Relaxed structures: C2/m CuAl(11-2) on R-3m KYS2(10-14)

2 cells of CuAl(11-2) on 3 of KYS2(10-14), with [132] along [20-2-1]; the film is strained by +1.1% and −4.2% in the plane and +1.4% along its normal. The learned potential PET-MAD placed the film on the substrate, for up to three pairs of terminations. DFT then relaxed up to 6 Å on each side of the interface, with the rest of the substrate held and the rest of the film rigid, and the same atoms of each slab alone.

The interface (50 Al, 50 Cu, 21 K, 42 S and 21 Y atoms), relaxed in r2SCAN+rVV10:
184
Lattice="0 8.6315 0 -12.0796 0 0 0 0 44.8" pbc="T T F"
K -12.074 5.948 6.514
K -8.048 5.948 6.514
K -4.021 5.948 6.514
S -10.064 8.435 6.508
S -6.037 8.435 6.508
S -2.011 8.435 6.508
Y -8.053 1.541 6.891
Y -4.027 1.541 6.891
Y 0 1.541 6.891
S -10.065 3.459 6.86
S -6.038 3.459 6.86
S -2.012 3.459 6.86
S -8.053 1.663 9.536
S -4.026 1.663 9.536
S 0.001 1.663 9.536
Y -10.067 3.578 9.608
Y -6.04 3.578 9.608
Y -2.014 3.578 9.608
K -10.065 7.832 9.608
K -6.038 7.832 9.608
K -2.011 7.832 9.608
S -8.053 5.428 9.787
S -4.027 5.428 9.787
S 0 5.428 9.787
S -10.066 3.556 12.384
S -6.04 3.556 12.384
S -2.013 3.556 12.384
K -8.053 1.118 12.563
K -4.027 1.118 12.563
K 0 1.118 12.563
Y -8.053 5.434 12.563
Y -4.027 5.434 12.563
Y 0 5.434 12.563
S -10.066 7.311 12.743
S -6.04 7.311 12.743
S -2.013 7.311 12.743
S -8.053 5.435 15.322
S -4.027 5.435 15.322
S 0 5.435 15.322
K -10.066 2.996 15.501
K -6.04 2.996 15.501
K -2.013 2.996 15.501
Y -10.066 7.312 15.501
Y -6.04 7.312 15.501
Y -2.013 7.312 15.501
S -8.053 0.558 15.681
S -4.027 0.558 15.681
S 0 0.558 15.681
S -10.066 7.313 18.26
S -6.04 7.313 18.26
S -2.013 7.313 18.26
Y -8.053 0.559 18.439
Y -4.027 0.559 18.439
Y 0 0.559 18.439
K -8.053 4.875 18.439
K -4.027 4.875 18.439
K 0 4.875 18.439
S -10.066 2.437 18.619
S -6.04 2.437 18.619
S -2.013 2.437 18.619
S -12.073 0.541 21.193
S -8.063 0.544 21.203
S -4.022 0.536 21.19
Y -1.99 2.423 21.344
Y -10.088 2.437 21.359
Y -6.037 2.394 21.357
K -10.051 6.744 21.432
K -6.056 6.727 21.375
K -2.016 6.763 21.364
S -4.027 4.297 21.476
S -12.078 4.348 21.632
S -8.059 4.267 21.569
S -1.985 2.412 24.024
S -10.172 2.372 24.084
S -5.946 2.354 24.115
Y -4.014 4.241 24.148
Y -8.065 4.115 24.323
K -8.013 8.601 24.319
Y -0.055 4.252 24.409
K -4.107 8.592 24.365
K -0.031 8.589 24.433
S -6.062 5.998 24.466
S -2.2 6.224 24.472
S -9.988 6.138 24.611
Cu -10.156 2.465 26.357
Cu -4.333 2.442 26.498
Al -6.438 5.479 26.762
Al -9.145 6.21 26.847
Al -2.84 6.289 26.822
Cu -2.291 3.754 26.888
Cu -8.246 3.904 27.125
Al -2.299 1.306 27.266
Al -8.251 1.42 27.412
Cu -7.131 7.762 27.482
Cu -0.982 7.786 27.539
Al -0.566 5.231 27.585
Cu -0.186 2.731 27.651
Al -11.037 0.6 27.79
Al -5.162 0.574 27.803
Cu -6.246 2.9 27.857
Al -4.246 4.299 28.13
Cu -4.985 6.704 28.228
Al -10.266 4.146 28.276
Cu -11.011 6.718 28.367
Cu -9.082 8.107 28.812
Cu -3.062 8.101 28.76
Cu -1.086 0.874 29.42
Al -1.842 3.419 29.421
Cu -7.119 0.841 29.506
Al -7.869 3.437 29.582
Al -7.101 6.975 29.827
Al -1.113 7.016 29.889
Cu -5.826 4.84 29.951
Cu -11.895 4.852 29.991
Al -11.464 2.327 30.11
Al -5.368 2.32 30.087
Cu -11.046 8.431 30.28
Cu -4.988 8.421 30.271
Al -9.748 6.287 30.44
Al -3.741 6.277 30.394
Al -9.031 1.213 30.828
Al -2.968 1.214 30.811
Cu -9.8 3.788 30.912
Cu -3.713 3.784 30.877
Cu -7.812 5.212 31.443
Cu -1.788 5.206 31.44
Al -6.609 0.522 32.01
Al -0.569 0.522 32.01
Cu -11.893 6.605 31.974
Cu -5.853 6.605 31.974
Al -11.919 4.091 32.41
Al -5.879 4.091 32.41
Cu -10.603 1.954 32.541
Cu -4.564 1.954 32.541
Al -10.205 8.045 32.704
Al -4.165 8.045 32.704
Cu -9.807 5.501 32.861
Cu -3.767 5.501 32.861
Al -8.494 3.366 32.995
Al -2.454 3.366 32.995
Cu -8.511 0.856 33.434
Cu -2.471 0.856 33.434
Al -7.76 6.934 33.392
Al -1.72 6.934 33.392
Cu -6.549 2.248 33.954
Cu -0.509 2.248 33.954
Cu -10.62 3.671 34.475
Cu -4.58 3.671 34.475
Al -11.403 6.216 34.566
Al -5.363 6.216 34.566
Al -10.656 1.173 34.984
Al -4.616 1.173 34.984
Cu -9.36 7.641 35.049
Cu -3.32 7.641 35.049
Al -8.959 5.126 35.27
Al -2.919 5.126 35.27
Cu -8.541 2.583 35.408
Cu -2.501 2.583 35.408
Al -7.23 0.453 35.556
Al -1.19 0.453 35.556
Al -6.517 3.969 35.872
Al -0.477 3.969 35.872
Cu -7.254 6.573 35.952
Cu -1.214 6.573 35.952
Cu -11.3 7.895 36.569
Cu -5.261 7.895 36.569
Cu -9.356 0.702 37.009
Cu -3.316 0.702 37.009
Al -10.119 3.441 37.107
Al -4.079 3.441 37.107
Cu -8.092 4.72 37.635
Cu -2.053 4.72 37.635
Al -9.317 6.859 37.561
Al -3.277 6.859 37.561
Cu -7.307 8.285 37.911
Cu -1.268 8.285 37.911
Al -11.467 1.263 38.048
Al -5.427 1.263 38.048
Al -7.896 2.202 38.034
Al -1.857 2.202 38.034
Al -11.954 5.998 38
Al -5.914 5.998 38
Cu -6.047 3.613 38.37
Cu -0.007 3.613 38.37

The strained slab of C2/m CuAl(11-2) alone (50 Al and 50 Cu atoms), relaxed in r2SCAN+rVV10:
100
Lattice="0 8.6315 0 -12.0796 0 0 0 0 25.6" pbc="T T F"
Cu -10.204 2.363 6.887
Cu -4.166 2.364 6.886
Cu -8.284 3.724 7.293
Cu -2.245 3.724 7.293
Al -8.178 1.203 7.415
Al -2.14 1.203 7.415
Al -8.931 6.146 7.523
Al -2.891 6.146 7.522
Al -6.455 5.17 7.602
Al -0.417 5.17 7.604
Cu -7.03 7.638 7.76
Cu -0.99 7.638 7.76
Al -11.105 0.468 8.051
Al -5.065 0.469 8.051
Cu -6.225 2.695 8.063
Cu -0.185 2.694 8.061
Al -10.251 4.096 8.62
Al -4.211 4.096 8.621
Cu -11.005 6.652 8.656
Cu -4.965 6.652 8.657
Cu -9.065 8.102 9.105
Cu -3.026 8.102 9.105
Cu -7.106 0.818 9.704
Cu -1.066 0.818 9.704
Al -7.837 3.397 9.779
Al -1.797 3.397 9.779
Al -7.114 6.937 10.142
Al -1.074 6.937 10.142
Cu -11.862 4.806 10.304
Cu -5.823 4.806 10.303
Al -11.415 2.254 10.405
Al -5.376 2.254 10.406
Cu -11.018 8.378 10.594
Cu -4.979 8.378 10.595
Al -9.726 6.228 10.727
Al -3.686 6.227 10.727
Al -8.981 1.163 11.127
Al -2.941 1.163 11.127
Cu -9.743 3.717 11.202
Cu -3.703 3.717 11.202
Cu -7.796 5.153 11.755
Cu -1.756 5.153 11.755
Al -6.586 0.463 12.315
Al -0.546 0.463 12.315
Cu -11.87 6.546 12.279
Cu -5.83 6.546 12.279
Al -11.896 4.032 12.715
Al -5.856 4.032 12.715
Cu -10.58 1.894 12.846
Cu -4.54 1.894 12.846
Al -10.182 7.986 13.009
Al -4.142 7.986 13.009
Cu -9.784 5.442 13.166
Cu -3.744 5.442 13.166
Al -8.47 3.306 13.299
Al -2.431 3.306 13.299
Cu -8.488 0.797 13.739
Cu -2.448 0.797 13.739
Al -7.737 6.875 13.697
Al -1.697 6.875 13.697
Cu -6.526 2.189 14.259
Cu -0.486 2.189 14.259
Cu -10.596 3.612 14.78
Cu -4.556 3.612 14.78
Al -11.38 6.156 14.87
Al -5.34 6.156 14.87
Al -10.633 1.113 15.289
Al -4.593 1.113 15.289
Cu -9.337 7.582 15.354
Cu -3.297 7.582 15.354
Al -8.936 5.067 15.574
Al -2.896 5.067 15.574
Cu -8.518 2.523 15.713
Cu -2.478 2.523 15.713
Al -7.207 0.394 15.861
Al -1.167 0.394 15.861
Al -6.494 3.91 16.177
Al -0.454 3.91 16.177
Cu -7.231 6.514 16.257
Cu -1.191 6.514 16.257
Cu -11.277 7.836 16.874
Cu -5.237 7.836 16.874
Cu -9.332 0.643 17.314
Cu -3.292 0.643 17.314
Al -10.095 3.382 17.411
Al -4.056 3.382 17.411
Cu -8.069 4.66 17.94
Cu -2.029 4.66 17.94
Al -9.293 6.8 17.866
Al -3.254 6.8 17.866
Cu -7.284 8.226 18.216
Cu -1.244 8.226 18.216
Al -7.873 2.143 18.339
Al -1.833 2.143 18.339
Al -11.931 5.939 18.305
Al -5.891 5.939 18.305
Al -11.444 1.204 18.353
Al -5.404 1.204 18.353
Cu -12.064 3.554 18.674
Cu -6.024 3.554 18.674

The interface (50 Al, 50 Cu, 21 K, 42 S and 21 Y atoms), relaxed in r2SCAN+rVV10:
184
Lattice="0 8.6315 0 -12.0796 0 0 0 0 44.8" pbc="T T F"
S -10.064 8.435 6.549
S -6.037 8.435 6.549
S -2.011 8.435 6.549
K -12.074 5.948 6.555
K -8.048 5.948 6.555
K -4.021 5.948 6.555
Y -8.053 1.541 6.932
Y -4.027 1.541 6.932
Y 0 1.541 6.932
S -10.065 3.459 6.901
S -6.038 3.459 6.901
S -2.012 3.459 6.901
S -8.053 1.663 9.577
S -4.026 1.663 9.577
S 0.001 1.663 9.577
Y -10.067 3.578 9.649
Y -6.04 3.578 9.649
Y -2.014 3.578 9.649
K -10.065 7.832 9.649
K -6.038 7.832 9.649
K -2.011 7.832 9.649
S -8.053 5.428 9.828
S -4.027 5.428 9.828
S 0 5.428 9.828
S -10.066 3.556 12.425
S -6.04 3.556 12.425
S -2.013 3.556 12.425
K -8.053 1.118 12.604
K -4.027 1.118 12.604
K 0 1.118 12.604
Y -8.053 5.434 12.604
Y -4.027 5.434 12.604
Y 0 5.434 12.604
S -10.066 7.311 12.784
S -6.04 7.311 12.784
S -2.013 7.311 12.784
S -8.053 5.435 15.363
S -4.027 5.435 15.363
S 0 5.435 15.363
K -10.066 2.996 15.542
K -6.04 2.996 15.542
K -2.013 2.996 15.542
Y -10.066 7.312 15.542
Y -6.04 7.312 15.542
Y -2.013 7.312 15.542
S -8.053 0.558 15.722
S -4.027 0.558 15.722
S 0 0.558 15.722
S -10.066 7.313 18.301
S -6.04 7.313 18.301
S -2.013 7.313 18.301
Y -8.053 0.559 18.48
Y -4.027 0.559 18.48
Y 0 0.559 18.48
K -8.053 4.875 18.48
K -4.027 4.875 18.48
K 0 4.875 18.48
S -10.066 2.437 18.66
S -6.04 2.437 18.66
S -2.013 2.437 18.66
S -12.073 0.563 21.225
K -6.036 6.748 21.241
S -8.026 0.56 21.252
S -4.04 0.56 21.259
Y -10.039 2.434 21.409
Y -6.027 2.43 21.423
Y -2.03 2.428 21.398
K -10.059 6.752 21.434
K -1.996 6.782 21.407
S -12.078 4.296 21.556
S -8.029 4.284 21.614
S -4.024 4.318 21.581
S -10.028 2.458 24.133
S -2.09 2.496 24.128
S -6.062 6.213 24.074
Y -0.01 4.211 24.247
K -0.004 0.267 24.338
Y -3.941 4.486 24.319
K -8.071 0.001 24.433
S -5.933 2.503 24.406
Y -8.064 4.359 24.404
S -10.2 6.169 24.511
S -1.789 6.302 24.481
K -4.038 8.621 24.64
Cu -0.016 6.553 26.069
Cu -6.081 6.375 26.232
Cu -10.035 5.223 26.628
Al -6.168 2.41 26.857
Cu -4.05 5.184 27.031
Cu -2.096 3.83 27.248
Cu -8.081 3.876 27.296
Al -2.059 6.391 27.349
Al -2.636 1.394 27.569
Al -0.222 2.409 27.608
Al -8.098 6.331 27.586
Cu -6.841 8.511 27.6
Al -8.605 1.544 27.65
Cu -0.736 8.501 27.662
Cu -0.016 4.89 27.989
Al -10.825 7.08 28.123
Al -4.873 7.142 28.146
Cu -6.061 4.772 28.152
Cu -4.847 1.012 28.497
Cu -10.78 0.952 28.63
Al -4.074 3.368 28.577
Al -10.047 3.592 28.568
Cu -8.844 8.149 29.106
Cu -2.829 8.106 29.081
Al -1.64 4.168 29.721
Cu -0.875 6.762 29.676
Al -7.676 4.17 29.806
Cu -6.909 6.772 29.768
Al -6.875 0.641 30.064
Al -0.871 0.647 30.071
Cu -11.669 2.791 30.254
Cu -5.635 2.779 30.322
Al -11.264 5.32 30.405
Al -5.159 5.307 30.365
Al -3.52 1.37 30.645
Cu -10.833 7.848 30.574
Cu -4.775 7.846 30.58
Al -9.536 1.362 30.716
Al -8.809 6.411 31.125
Al -2.736 6.397 31.123
Cu -9.583 3.868 31.202
Cu -3.503 3.857 31.209
Cu -7.613 2.425 31.716
Cu -1.57 2.421 31.7
Cu -11.689 1.032 32.264
Cu -5.649 1.032 32.264
Al -6.405 7.114 32.3
Al -0.366 7.114 32.3
Al -11.715 3.546 32.7
Al -5.675 3.546 32.7
Cu -10.4 5.683 32.831
Cu -4.36 5.683 32.831
Al -10.001 8.223 32.994
Al -3.961 8.223 32.994
Cu -9.603 2.136 33.151
Cu -3.563 2.136 33.151
Al -8.29 4.271 33.285
Al -2.25 4.271 33.285
Al -7.53 0.696 33.669
Al -1.49 0.696 33.669
Cu -8.303 6.778 33.719
Cu -2.263 6.778 33.719
Cu -6.341 5.383 34.221
Cu -0.301 5.383 34.221
Cu -10.409 3.953 34.773
Cu -4.369 3.953 34.773
Al -11.21 1.475 34.888
Al -5.17 1.475 34.888
Cu -9.157 0.001 35.313
Cu -3.117 0.001 35.313
Al -10.437 6.457 35.264
Al -4.398 6.457 35.264
Al -8.671 2.531 35.52
Al -2.631 2.531 35.52
Cu -8.351 5.046 35.704
Cu -2.311 5.046 35.704
Al -7.018 7.147 35.847
Al -0.978 7.147 35.847
Cu -7.074 0.99 36.271
Cu -1.034 0.99 36.271
Al -6.214 4.006 36.346
Al -0.174 4.006 36.346
Cu -11.083 8.376 36.833
Cu -5.043 8.376 36.833
Cu -9.131 6.938 37.302
Cu -3.091 6.938 37.302
Al -9.878 4.123 37.49
Al -3.838 4.123 37.49
Al -9.088 0.791 37.842
Al -3.048 0.791 37.842
Cu -7.782 2.919 37.867
Cu -1.743 2.919 37.867
Al -11.564 1.879 37.971
Al -5.524 1.879 37.971
Al -11.284 6.278 38.134
Al -5.245 6.278 38.134
Cu -7.092 7.92 38.219
Cu -1.052 7.92 38.219
Al -7.643 5.367 38.334
Al -1.603 5.367 38.334

The strained slab of C2/m CuAl(11-2) alone (50 Al and 50 Cu atoms), relaxed in r2SCAN+rVV10:
100
Lattice="0 8.6315 0 -12.0796 0 0 0 0 25.6" pbc="T T F"
Cu -6.098 6.576 6.72
Cu -0.058 6.577 6.72
Cu -10.107 5.205 7.252
Cu -4.068 5.205 7.253
Cu -8.121 3.892 7.741
Cu -2.081 3.892 7.741
Al -8.733 1.437 7.929
Al -2.694 1.437 7.929
Al -8.155 6.419 7.919
Al -2.115 6.419 7.918
Al -6.276 2.425 8.053
Al -0.237 2.424 8.054
Cu -6.811 8.546 8.115
Cu -0.771 8.546 8.115
Cu -6.052 4.892 8.547
Cu -0.012 4.893 8.546
Al -10.812 7.134 8.615
Al -4.772 7.134 8.615
Cu -10.798 0.967 9.117
Cu -4.758 0.967 9.117
Al -10.057 3.505 9.075
Al -4.017 3.505 9.076
Cu -8.839 8.176 9.605
Cu -2.799 8.175 9.605
Al -7.655 4.197 10.231
Al -1.615 4.197 10.231
Cu -6.897 6.788 10.158
Cu -0.857 6.788 10.158
Al -6.884 0.677 10.554
Al -0.844 0.677 10.554
Cu -11.661 2.807 10.77
Cu -5.622 2.808 10.77
Al -11.224 5.344 10.881
Al -5.185 5.344 10.881
Cu -10.808 7.868 11.087
Cu -4.768 7.868 11.087
Al -9.517 1.391 11.19
Al -3.478 1.391 11.19
Al -8.77 6.437 11.6
Al -2.73 6.437 11.6
Cu -9.541 3.889 11.681
Cu -3.502 3.889 11.681
Cu -7.589 2.454 12.21
Cu -1.549 2.454 12.21
Cu -11.667 1.062 12.751
Cu -5.628 1.062 12.751
Al -6.384 7.144 12.787
Al -0.344 7.144 12.787
Al -11.693 3.576 13.187
Al -5.654 3.576 13.187
Cu -10.378 5.713 13.318
Cu -4.338 5.713 13.318
Al -9.979 8.254 13.481
Al -3.94 8.254 13.481
Cu -9.582 2.166 13.638
Cu -3.542 2.166 13.638
Al -8.268 4.301 13.772
Al -2.228 4.301 13.772
Al -7.509 0.726 14.156
Al -1.469 0.726 14.156
Cu -8.281 6.808 14.206
Cu -2.241 6.808 14.206
Cu -6.32 5.413 14.708
Cu -0.28 5.413 14.708
Cu -10.387 3.983 15.26
Cu -4.347 3.983 15.26
Al -11.188 1.505 15.375
Al -5.148 1.505 15.375
Cu -9.136 0.031 15.8
Cu -3.096 0.031 15.8
Al -10.416 6.487 15.752
Al -4.376 6.487 15.752
Al -8.65 2.562 16.007
Al -2.61 2.562 16.007
Cu -8.329 5.076 16.191
Cu -2.289 5.076 16.191
Al -6.996 7.177 16.334
Al -0.956 7.177 16.334
Cu -7.052 1.02 16.758
Cu -1.012 1.02 16.758
Al -6.192 4.036 16.833
Al -0.152 4.036 16.833
Cu -11.061 8.406 17.32
Cu -5.021 8.406 17.32
Cu -9.109 6.968 17.789
Cu -3.069 6.968 17.789
Al -9.857 4.153 17.977
Al -3.817 4.153 17.977
Al -9.066 0.821 18.329
Al -3.026 0.821 18.329
Cu -7.761 2.949 18.354
Cu -1.721 2.949 18.354
Al -11.543 1.909 18.458
Al -5.503 1.909 18.458
Al -11.263 6.309 18.622
Al -5.223 6.309 18.622
Cu -7.07 7.95 18.706
Cu -1.03 7.95 18.706
Al -7.622 5.397 18.821
Al -1.582 5.397 18.821

The interface (50 Al, 50 Cu, 21 K, 42 S and 21 Y atoms), relaxed in r2SCAN+rVV10:
184
Lattice="0 8.6315 0 -12.0796 0 0 0 0 46.08" pbc="T T F"
K -12.074 5.948 7.092
K -8.048 5.948 7.092
K -4.021 5.948 7.092
S -10.064 8.435 7.086
S -6.037 8.435 7.086
S -2.011 8.435 7.086
S -10.065 3.459 7.438
S -6.038 3.459 7.438
S -2.012 3.459 7.438
Y -8.053 1.541 7.469
Y -4.027 1.541 7.469
Y 0 1.541 7.469
S -8.053 1.663 10.114
S -4.026 1.663 10.114
S 0.001 1.663 10.114
Y -10.067 3.578 10.186
Y -6.04 3.578 10.186
Y -2.014 3.578 10.186
K -10.065 7.832 10.186
K -6.038 7.832 10.186
K -2.011 7.832 10.186
S -8.053 5.428 10.365
S -4.027 5.428 10.365
S 0 5.428 10.365
S -10.066 3.556 12.962
S -6.04 3.556 12.962
S -2.013 3.556 12.962
K -8.053 1.118 13.141
K -4.027 1.118 13.141
K 0 1.118 13.141
Y -8.053 5.434 13.141
Y -4.027 5.434 13.141
Y 0 5.434 13.141
S -10.066 7.311 13.32
S -6.04 7.311 13.32
S -2.013 7.311 13.32
S -8.053 5.435 15.9
S -4.027 5.435 15.9
S 0 5.435 15.9
K -10.066 2.996 16.079
K -6.04 2.996 16.079
K -2.013 2.996 16.079
Y -10.066 7.312 16.079
Y -6.04 7.312 16.079
Y -2.013 7.312 16.079
S -8.053 0.558 16.258
S -4.027 0.558 16.258
S 0 0.558 16.258
S -10.066 7.313 18.838
S -6.04 7.313 18.838
S -2.013 7.313 18.838
Y -8.053 0.559 19.017
Y -4.027 0.559 19.017
Y 0 0.559 19.017
K -8.053 4.875 19.017
K -4.027 4.875 19.017
K 0 4.875 19.017
S -10.066 2.437 19.196
S -6.04 2.437 19.196
S -2.013 2.437 19.196
S -0.011 0.562 21.737
S -8.035 0.555 21.781
S -4.029 0.556 21.793
Y -10.045 2.422 21.905
K -10.048 6.767 21.867
Y -6.036 2.439 21.977
Y -2.033 2.448 21.954
S -0.003 4.316 22.032
K -6.039 6.745 21.981
K -2.028 6.737 21.997
S -8.037 4.313 22.125
S -4.038 4.295 22.274
S -10.051 2.434 24.6
K -0.002 0.063 24.722
S -1.964 2.434 24.718
Y -12.003 4.291 24.716
S -6.092 2.383 24.809
K -3.95 0.004 24.934
Y -8.146 4.317 24.861
S -10.085 6.296 24.875
K -8.113 0.05 25.037
S -6.084 6.1 25.036
Y -4.006 4.274 25.125
S -1.911 6.088 25.213
Cu -6.635 5.21 27.173
Cu -0.768 5.295 27.232
Al -10.718 6.612 27.154
Al -6.532 2.711 27.273
Al -0.865 2.805 27.536
Al -4.816 6.638 27.732
Cu -5.412 0.468 27.842
Cu -11.447 0.619 27.78
Al -1.131 7.578 27.811
Cu -10.828 4.136 27.914
Al -9.454 2.121 28.026
Al -3.454 2.034 28.112
Cu -4.594 4.16 28.057
Al -7.264 7.438 28.058
Al -8.728 5.207 28.39
Cu -9.475 8.161 28.577
Al -2.647 5.486 28.669
Cu -3.341 8.164 28.655
Cu -7.503 1.052 28.989
Cu -1.452 1.01 29.1
Cu -11.566 2.333 29.665
Cu -5.521 2.32 29.664
Al -0.243 4.935 29.718
Al -6.257 4.952 29.694
Al -11.548 8.472 30.142
Cu -10.262 6.299 30.188
Al -5.547 8.485 30.206
Cu -4.221 6.351 30.336
Al -9.899 3.787 30.391
Al -3.847 3.784 30.447
Cu -9.44 1.275 30.548
Cu -3.407 1.253 30.602
Al -2.117 7.746 30.742
Al -8.211 7.756 30.717
Al -7.418 2.696 31.076
Al -1.368 2.701 31.103
Cu -8.17 5.212 31.107
Cu -2.121 5.216 31.198
Cu -6.248 6.654 31.7
Cu -0.172 6.652 31.687
Cu -10.309 8.062 32.247
Al -11.065 1.956 32.277
Al -5.032 1.964 32.295
Cu -4.274 8.066 32.279
Al -10.325 5.553 32.696
Al -4.285 5.553 32.696
Cu -9.009 3.416 32.827
Cu -2.97 3.416 32.827
Al -8.611 0.876 32.99
Al -2.571 0.876 32.99
Cu -8.213 6.963 33.147
Cu -2.173 6.963 33.147
Al -6.899 4.828 33.28
Al -0.86 4.828 33.28
Cu -6.921 2.316 33.718
Cu -0.881 2.316 33.718
Al -6.166 8.396 33.678
Al -0.126 8.396 33.678
Cu -10.995 3.711 34.235
Cu -4.955 3.711 34.235
Cu -9.031 5.137 34.762
Cu -2.991 5.137 34.762
Al -9.813 7.691 34.844
Al -3.773 7.691 34.844
Al -9.062 2.622 35.256
Al -3.022 2.622 35.256
Cu -7.76 0.467 35.361
Cu -1.72 0.467 35.361
Al -7.377 6.598 35.559
Al -1.337 6.598 35.559
Cu -6.93 4.046 35.672
Cu -0.89 4.046 35.672
Al -11.669 1.905 35.826
Al -5.629 1.905 35.826
Al -10.955 5.459 36.168
Al -4.915 5.459 36.168
Cu -11.69 8.022 36.263
Cu -5.65 8.022 36.263
Cu -9.707 0.73 36.847
Cu -3.667 0.73 36.847
Cu -7.769 2.19 37.3
Cu -1.729 2.19 37.3
Al -8.551 4.735 37.319
Al -2.511 4.735 37.319
Cu -6.512 6.144 37.874
Cu -0.472 6.144 37.874
Al -7.675 8.388 37.924
Al -1.636 8.388 37.924
Cu -11.744 1.188 38.2
Cu -5.705 1.188 38.2
Al -6.268 3.686 38.293
Al -0.228 3.686 38.293
Al -9.865 2.686 38.408
Al -3.825 2.686 38.408
Al -10.569 7.623 38.495
Al -4.529 7.623 38.495
Cu -10.481 5.114 38.67
Cu -4.441 5.114 38.67
Cu -8.553 6.47 39.065
Cu -2.513 6.47 39.065

The strained slab of C2/m CuAl(11-2) alone (50 Al and 50 Cu atoms), relaxed in r2SCAN+rVV10:
100
Lattice="0 8.6315 0 -12.0796 0 0 0 0 25.6" pbc="T T F"
Cu -6.687 5.265 6.911
Cu -0.647 5.266 6.911
Al -10.865 6.702 7.149
Al -4.826 6.701 7.148
Al -6.774 2.822 7.192
Al -0.738 2.824 7.194
Al -7.326 7.633 7.208
Al -1.285 7.634 7.208
Cu -11.454 0.601 7.352
Cu -5.414 0.599 7.352
Cu -10.7 4.171 7.616
Cu -4.659 4.172 7.616
Al -9.44 2.073 7.707
Al -3.402 2.071 7.706
Al -8.689 5.439 8.133
Al -2.649 5.442 8.133
Cu -9.427 8.199 8.246
Cu -3.387 8.198 8.246
Cu -7.474 0.978 8.707
Cu -1.435 0.978 8.707
Cu -11.535 2.303 9.316
Cu -5.495 2.302 9.317
Al -6.26 4.917 9.368
Al -0.22 4.918 9.368
Al -11.564 8.43 9.708
Al -5.524 8.43 9.708
Cu -10.267 6.311 9.851
Cu -4.227 6.311 9.851
Al -9.854 3.777 10.003
Al -3.813 3.777 10.002
Cu -9.426 1.249 10.219
Cu -3.386 1.249 10.219
Al -8.146 7.716 10.298
Al -2.107 7.716 10.298
Al -7.4 2.684 10.698
Al -1.36 2.684 10.698
Cu -8.165 5.218 10.786
Cu -2.125 5.218 10.786
Cu -6.213 6.651 11.332
Cu -0.173 6.651 11.332
Cu -10.293 8.044 11.844
Cu -4.253 8.044 11.844
Al -11.059 1.956 11.89
Al -5.019 1.956 11.89
Al -10.307 5.534 12.306
Al -4.268 5.534 12.306
Cu -8.992 3.397 12.437
Cu -2.952 3.397 12.437
Al -8.594 0.857 12.599
Al -2.554 0.857 12.599
Cu -8.195 6.945 12.756
Cu -2.156 6.945 12.756
Al -6.882 4.809 12.89
Al -0.842 4.809 12.89
Cu -6.903 2.298 13.327
Cu -0.864 2.298 13.327
Al -6.148 8.378 13.288
Al -0.108 8.378 13.288
Cu -10.977 3.693 13.845
Cu -4.937 3.693 13.845
Cu -9.014 5.119 14.372
Cu -2.974 5.119 14.372
Al -9.795 7.673 14.454
Al -3.755 7.673 14.454
Al -9.044 2.604 14.866
Al -3.005 2.604 14.866
Cu -7.742 0.449 14.971
Cu -1.702 0.449 14.971
Al -7.36 6.58 15.169
Al -1.32 6.58 15.169
Cu -6.912 4.027 15.281
Cu -0.872 4.027 15.281
Al -11.651 1.887 15.436
Al -5.611 1.887 15.436
Al -10.937 5.44 15.778
Al -4.897 5.44 15.778
Cu -11.673 8.003 15.873
Cu -5.633 8.003 15.873
Cu -9.69 0.711 16.457
Cu -3.65 0.711 16.457
Cu -7.752 2.171 16.909
Cu -1.712 2.171 16.909
Al -8.533 4.716 16.928
Al -2.494 4.716 16.928
Cu -6.495 6.125 17.484
Cu -0.455 6.125 17.484
Al -7.658 8.37 17.534
Al -1.618 8.37 17.534
Cu -11.727 1.17 17.81
Cu -5.687 1.17 17.81
Al -6.25 3.667 17.903
Al -0.21 3.667 17.903
Al -9.848 2.668 18.018
Al -3.808 2.668 18.018
Al -10.551 7.604 18.105
Al -4.511 7.604 18.105
Cu -10.463 5.095 18.28
Cu -4.423 5.095 18.28
Cu -8.535 6.451 18.674
Cu -2.495 6.451 18.674
